Relaxed surfaces of Hf3Pd4P4 (Pm)

Miller indices refer to the conventional cell with roughly a = 6.5 Å, b = 3.8 Å, c = 7.5 Å, beta = 90.7°. A slab's termination, or an adsorbate's site, needn't be the most stable one. Unless it was free, the lattice is the bulk crystal's, which may come from another functional.

A (10-1) slab (9 Hf, 12 P and 12 Pd atoms), relaxed in r2SCAN with the first 14 atoms held:
33
Lattice="3.777 0 0 0 9.8279 0 0 0 29.5453" pbc="T T F"
Pd 0 5.929 12.218
P 1.889 0.218 12.414
Pd 0 1.726 12.839
Hf 0 8.51 13.553
P 1.889 6.506 13.703
P 0 3.09 14.793
Hf 1.889 1.065 15.007
Hf 0 5.597 15.28
Pd 1.889 7.901 15.721
P 0 9.375 16.069
Pd 1.889 3.606 16.319
Pd 0 1.707 17.132
P 1.889 5.824 17.327
Pd 0 7.332 17.753
P 1.889 4.395 7.656
Pd 0 5.762 8.062
Hf 0 2.896 8.619
P 1.889 0.979 8.778
P 0 7.33 9.817
Hf 1.889 5.29 10.124
Hf 0 0.021 10.315
Pd 1.889 2.254 10.85
P 0 3.738 11.147
Pd 1.889 7.846 11.382
Hf 0 4.286 18.467
P 1.889 2.237 18.619
P 0 8.746 19.652
Hf 1.889 6.672 19.927
Hf 0 1.358 20.147
Pd 1.889 3.673 20.56
P 0 5.123 20.974
Pd 1.889 9.308 21.038
Pd 0 7.369 21.794

A (210) slab (15 Hf, 20 P and 20 Pd atoms), relaxed in r2SCAN with the first 18 atoms held:
55
Lattice="7.4544 0 0 0.0639 9.9514 0 0 0 26.0279" pbc="T T F"
Hf 3.666 3.842 11.015
P 2.284 6.248 11.11
P 4.107 1.237 11.152
P 6.012 7.615 12.418
P 0.37 2.597 12.466
Hf 0.013 0.002 12.592
Hf 6.415 4.964 12.607
Pd 5.445 2.208 12.92
Pd 0.89 7.156 12.952
Pd 1.782 4.51 13.136
Pd 4.597 9.487 13.135
Hf 3.666 6.709 13.474
P 4.107 4.104 13.61
P 2.284 9.115 13.569
P 5.948 0.53 14.876
P 0.37 5.464 14.925
Hf 7.467 2.869 15.051
Hf 6.415 7.831 15.066
P 6.042 1.878 7.435
P 0.384 6.887 7.431
Hf 6.587 9.261 7.739
Hf 7.481 4.353 7.805
Pd 0.916 1.489 8.131
Pd 5.578 6.537 8.197
Pd 4.683 3.686 8.306
P 4.227 8.488 8.264
P 2.317 3.421 8.432
Pd 1.874 8.721 8.378
Hf 3.701 1.023 8.632
P 6.004 4.774 9.983
P 0.432 9.709 10.006
Hf 0.089 7.105 10.121
Hf 6.441 2.099 10.173
Pd 0.938 4.296 10.403
Pd 5.478 9.271 10.394
Pd 1.797 1.668 10.764
Pd 4.592 6.592 10.754
Pd 0.815 0.086 15.337
Pd 5.482 5.126 15.27
Pd 4.607 2.467 15.566
Pd 1.737 7.417 15.622
Hf 3.651 9.57 15.934
P 2.249 1.997 15.958
P 4.06 6.952 16.089
Hf 6.391 0.701 17.468
P 5.945 3.359 17.537
Hf 0.104 5.649 17.483
P 0.361 8.233 17.6
Pd 0.814 2.852 17.745
Pd 5.446 7.976 17.731
Pd 4.49 5.215 17.786
Pd 1.743 0.202 17.951
Hf 3.565 2.504 18.172
P 4.153 0.019 18.507
P 2.229 4.688 18.547

A (100) slab (6 Hf, 8 P and 8 Pd atoms), relaxed in r2SCAN with the first 8 atoms held:
22
Lattice="3.777 0 0 0 7.4544 0 0 0 26.7694" pbc="T T F"
Pd 0 5.736 11.457
P 0 3.412 12.081
P 1.889 7.149 12.193
Pd 1.889 2.073 12.791
Hf 0 0.051 13.978
Pd 0 2.985 14.694
P 0 5.298 15.265
P 1.889 1.57 15.368
Hf 0 0.106 7.682
Pd 0 2.931 8.352
P 0 5.246 8.664
P 1.889 1.456 8.811
Pd 1.889 6.535 9.567
Hf 1.889 3.843 10.304
Hf 0 1.091 10.761
Pd 1.889 6.67 16.093
Hf 1.889 3.922 16.787
Hf 0 1.137 17.286
Pd 0 5.818 18.034
P 0 3.479 18.545
P 1.889 7.192 18.61
Pd 1.889 2.087 19.091

A (001) slab (12 Hf, 16 P and 16 Pd atoms), relaxed in r2SCAN with the first 16 atoms held:
44
Lattice="7.4992 0 0 3.6945 6.526 0 0 0 29.908" pbc="T T F"
Hf 5.595 3.262 12.734
Hf 11.191 6.525 12.734
P 5.001 0.729 13.073
P 3.098 3.992 13.073
Pd 8.348 2.681 13.568
Pd 6.445 5.944 13.568
Pd 3.401 1.983 14.479
Pd 8.998 5.246 14.479
P 1.091 0.636 14.954
P 6.687 3.899 14.954
Hf 8.918 3.013 16.35
Hf 7.016 6.276 16.35
P 3.921 2.286 16.809
P 9.517 5.549 16.809
Pd 0.578 0.337 17.262
Pd 6.175 3.6 17.262
P 7.079 4.127 7.528
Hf 8.923 3.239 8.923
Hf 7.214 6.169 8.923
P 3.808 2.22 9.259
P 9.63 5.614 9.424
Pd 6.207 3.618 9.777
Pd 0.65 0.379 9.907
Pd 5.535 1.096 10.703
Pd 3.681 4.277 10.703
P 7.749 2.383 11.203
P 5.891 5.569 11.203
Hf 2.821 1.645 11.618
Hf 8.43 4.915 11.711
Pd 5.443 1.009 18.189
Pd 3.559 4.239 18.189
P 7.701 2.312 18.663
P 5.806 5.562 18.663
Hf 2.738 1.596 19.11
Hf 8.361 4.875 19.105
Hf 5.597 3.263 20.149
Hf 11.184 6.521 20.225
P 5.004 0.731 20.598
P 3.102 3.994 20.598
Pd 8.203 2.707 20.982
Pd 6.396 5.805 20.982
Pd 3.323 1.938 21.72
Pd 9.021 5.26 21.758
P 1.268 0.739 22.278

A (20-1) slab (12 Hf, 16 P and 16 Pd atoms), relaxed in r2SCAN with the first 20 atoms held:
44
Lattice="3.777 0 0 0 16.1968 0 0 0 28.0404" pbc="T T F"
Pd 0 6.208 11.596
Hf 0 16.186 11.633
P 0 13.648 11.93
Hf 0 9.073 12.085
Hf 1.889 11.784 12.747
P 1.889 7.208 12.836
Pd 1.889 14.604 13.227
P 1.889 0.826 13.515
Pd 0 2.392 13.463
P 0 10.66 14.22
Pd 1.889 9.15 14.336
Hf 0 6.821 14.615
Pd 0 13.04 14.577
P 0 4.284 14.911
Hf 0 15.905 15.067
Hf 1.889 2.419 15.729
P 1.889 14.04 15.818
Pd 1.889 5.239 16.209
Pd 0 9.224 16.445
P 1.889 7.658 16.496
P 1.889 3.322 7.721
Pd 0 4.775 7.672
P 0 6.813 8.797
Hf 0 9.331 8.871
Hf 0 2.192 9.101
Hf 1.889 4.93 9.789
P 1.889 0.416 9.855
Pd 1.889 7.68 10.152
P 1.889 10.17 10.416
Pd 0 11.684 10.616
P 0 3.793 11.229
Pd 1.889 2.286 11.411
P 0 1.289 17.178
Pd 1.889 15.964 17.268
Hf 0 13.605 17.535
Pd 0 3.628 17.601
P 0 11.138 17.84
Hf 0 6.476 18.088
P 1.889 4.694 18.745
Hf 1.889 9.255 18.703
Pd 1.889 12.131 18.986
Pd 1.889 6.676 20.134
P 0 8.117 20.184
Pd 0 10.506 20.282

A (111) slab (12 Hf, 16 P and 16 Pd atoms), relaxed in r2SCAN with the first 18 atoms held:
44
Lattice="7.4992 0 0 1.8388 8.1518 0 0 0 26.556" pbc="T T F"
Pd 7.376 5.882 11.078
P 5.823 4.133 11.704
P 5.001 0.027 11.752
Hf 4.662 6.507 12.014
Hf 3.321 3.419 12.184
P 1.091 1.784 12.428
P 2.099 5.84 12.476
Pd 8.077 4.015 13.089
Pd 3.401 0.804 13.467
Pd 2.687 7.84 13.736
Hf 7.433 6.843 13.93
Pd 5.474 4.561 14.061
P 3.921 2.813 14.688
P 4.937 6.858 14.736
Hf 2.759 5.186 14.998
Hf 1.419 2.099 15.167
P 6.687 0.463 15.412
P 7.696 4.52 15.46
Pd 4.539 2.191 7.96
Hf 1.814 1.202 8.138
P 6.745 1.303 8.247
P 7.389 5.582 8.37
Pd 1.676 7.168 8.382
Pd 7.674 3.345 9.02
Hf 6.51 7.823 9.12
P 2.784 3.16 9.283
Hf 5.205 4.663 9.312
P 4.015 7.111 9.35
Pd 2.554 5.331 10.162
Pd 5.52 2.076 10.553
Pd 2.734 1.034 10.728
Hf 7.497 0.028 10.954
Pd 6.115 2.737 15.961
Pd 3.326 7.651 16.515
Pd 8.255 6.515 16.612
Pd 3.59 3.091 17.127
Hf 5.502 5.65 17.162
P 2.968 5.399 17.674
P 1.747 1.59 17.815
Pd 3.737 0.319 17.937
Hf 8.31 3.961 17.894
Hf 6.706 0.848 17.973
P 5.827 3.252 18.357
P 7.149 6.906 18.748
